Relaxed structures from a DFT study of S substituting for Ru at the Σ3 (111)[1-10] symmetric tilt grain boundary in CsCl-type RuAl

They can include metastable forms and reference structures, such as a clean host or a free molecule. Learned potentials proposed many of the starting structures, and made any amorphous part.

A bicrystal and its third vector (Al56Ru55S), relaxed in r2SCAN:
112
Lattice="8.4373 0 0 4.2186 7.3069 0 0 0 24.9695" pbc="T T T"
Al 10.547 4.872 0.003
Ru 2.109 0.001 1.148
Ru 4.216 3.656 1.165
Ru 8.44 3.656 1.165
Ru 10.547 7.305 1.165
Al 2.109 2.436 1.961
Al 6.328 2.437 1.951
Al 4.22 6.091 1.96
Al 8.436 6.091 1.96
Ru 4.219 1.219 2.604
Ru 8.437 1.219 2.603
Ru 6.328 4.872 2.604
Ru 10.547 4.872 2.611
Al 2.11 0.001 3.731
Al 4.217 3.655 3.761
Al 8.44 3.655 3.761
Al 10.547 7.306 3.761
Ru 2.11 2.438 4.488
Ru 6.329 2.437 4.479
Ru 4.218 6.089 4.488
Ru 8.439 6.089 4.488
Al 4.225 1.222 5.353
Al 8.433 1.222 5.353
Al 6.329 4.866 5.354
Al 10.548 4.872 5.386
Ru 2.11 0.001 6.202
Ru 4.214 3.658 6.255
Ru 8.444 3.658 6.256
Ru 10.547 7.301 6.255
Al 2.11 2.443 7.119
Al 6.329 2.436 7.097
Al 4.214 6.087 7.118
Al 8.444 6.086 7.119
Ru 4.207 1.211 7.986
Ru 8.45 1.211 7.988
Ru 6.329 4.886 7.987
Ru 10.548 4.872 8.071
Al 2.11 0.001 8.645
Al 4.217 3.655 8.763
Al 8.441 3.656 8.764
Al 10.547 7.304 8.763
Ru 6.329 2.436 9.737
Ru 2.11 2.348 9.885
Ru 4.296 6.133 9.886
Ru 8.361 6.135 9.886
Al 4.323 1.278 10.477
Al 8.335 1.278 10.478
Al 6.33 4.752 10.478
Al 10.547 4.872 10.571
S 2.11 0 11.152
Ru 4.215 3.656 11.379
Ru 8.443 3.656 11.381
Ru 10.548 7.302 11.38
Al 6.329 2.436 12.38
Al 2.109 2.473 12.56
Al 4.187 6.071 12.56
Al 8.47 6.071 12.56
Ru 2.11 0 13.428
Ru 6.328 0.046 13.702
Ru 4.257 3.631 13.702
Ru 8.397 3.631 13.704
Al 4.137 1.171 14.426
Al 8.519 1.171 14.426
Al 6.327 4.966 14.427
Al 10.546 4.872 14.485
Ru 6.328 2.436 15.023
Ru 2.109 2.477 15.157
Ru 4.183 6.07 15.157
Ru 8.472 6.069 15.157
Al 2.109 0.001 16.102
Al 6.327 0.001 16.269
Al 4.219 3.654 16.269
Al 8.436 3.654 16.27
Ru 4.212 1.216 16.972
Ru 8.442 1.215 16.972
Ru 6.328 4.878 16.972
Ru 10.547 4.872 17.022
Al 6.327 2.436 17.837
Al 2.108 2.433 17.856
Al 4.221 6.092 17.856
Al 8.434 6.091 17.856
Ru 2.109 0.001 18.688
Ru 6.327 0.005 18.743
Ru 4.221 3.652 18.743
Ru 8.433 3.652 18.743
Al 4.213 1.216 19.605
Al 8.443 1.215 19.605
Al 6.327 4.879 19.605
Al 10.546 4.872 19.624
Ru 2.109 2.436 20.484
Ru 6.328 2.437 20.477
Ru 4.219 6.09 20.484
Ru 8.436 6.091 20.484
Al 2.109 0.001 21.194
Al 6.327 0.004 21.226
Al 4.221 3.653 21.226
Al 8.435 3.653 21.226
Ru 4.217 1.218 22.357
Ru 8.439 1.218 22.356
Ru 6.328 4.874 22.357
Ru 10.546 4.872 22.361
Al 2.109 2.438 23.013
Al 6.328 2.437 23.01
Al 4.217 6.09 23.013
Al 8.439 6.09 23.013
Ru 2.109 0.001 23.8
Ru 4.217 3.656 23.814
Ru 8.439 3.656 23.814
Ru 10.547 7.306 23.814
Al 4.222 1.221 24.965
Al 8.434 1.221 24.965
Al 6.328 4.869 24.965

A bicrystal and its third vector (Al28Ru27S), relaxed in r2SCAN:
56
Lattice="4.2186 0 -0.0003 0 7.3069 -0.0019 -0.0021 -0.0066 24.9994" pbc="T T T"
Ru 2.11 0.012 1.138
Ru 0 3.671 1.162
Al 2.11 2.448 1.948
Al 0.001 6.112 1.95
Ru 0 1.243 2.602
Ru 2.11 4.888 2.599
Al 2.11 0.018 3.726
Al 0 3.676 3.765
Ru 2.11 2.46 4.477
Ru 0 6.107 4.475
Al 0 1.242 5.332
Al 2.11 4.887 5.368
Ru 2.11 0.012 6.204
Ru 0 3.679 6.271
Al 2.109 2.463 7.09
Al 0 6.1 7.097
Ru 0 1.216 7.967
Ru 2.109 4.917 8.063
Al 2.109 0.028 8.657
Al 0 3.673 8.801
Ru 2.109 2.394 9.744
Ru 0 6.176 9.918
Al 0 1.344 10.405
Al 2.109 4.738 10.541
S 2.109 7.256 11.214
Ru -0.001 3.629 11.442
Al 2.108 2.448 12.499
Al 4.216 5.988 12.663
Ru 2.106 7.283 13.482
Ru 4.216 3.587 13.783
Al 4.216 1.106 14.426
Al 2.107 4.915 14.492
Ru 2.106 2.457 15.123
Ru 4.216 6.03 15.235
Al 2.106 7.3 16.145
Al 4.215 3.631 16.317
Ru 4.215 1.193 16.99
Ru 2.106 4.86 17.045
Al 2.106 2.411 17.862
Al 4.215 6.075 17.887
Ru 2.106 7.288 18.717
Ru 4.215 3.631 18.776
Al 4.215 1.191 19.623
Al 2.106 4.855 19.649
Ru 2.106 2.413 20.499
Ru 4.215 6.069 20.507
Al 2.106 7.289 21.219
Al 4.215 3.63 21.256
Ru 4.215 1.196 22.373
Ru 2.106 4.854 22.377
Al 2.106 2.422 23.033
Al 4.215 6.071 23.037
Ru 4.215 3.643 23.842
Ru 2.106 7.295 23.818
Al -0.002 1.22 24.987
Al 2.108 4.87 24.99
